Relaxed crystal structures

RbBa2Cr2F11 (I4/mmm), relaxed in r2SCAN+U:
{"group": "I4/mmm", "cell": {"a": 5.927, "c": 15.257}, "sites": [["Rb", "2a", 0, 0, 0], ["Ba", "4d", 0, 0.5, 0.25], ["Cr", "4e", 0, 0, 0.3756], ["F", "2b", 0, 0, 0.5], ["F", "4e", 0, 0, 0.2509], ["F", "16m", 0.2276, 0.2276, 0.368]]}

CrSiF6 (P-1), relaxed in r2SCAN+U:
{"group": "P-1", "cell": {"a": 5.34, "b": 5.361, "c": 5.144, "alpha": 56.85, "beta": 57.09, "gamma": 53.7}, "sites": [["Cr", "1a", 0, 0, 0], ["Si", "1h", 0.5, 0.5, 0.5], ["F", "2i", 0.7199, 0.1584, 0.3884], ["F", "2i", 0.3946, 0.7336, 0.1497], ["F", "2i", 0.1691, 0.4265, 0.6978]]}
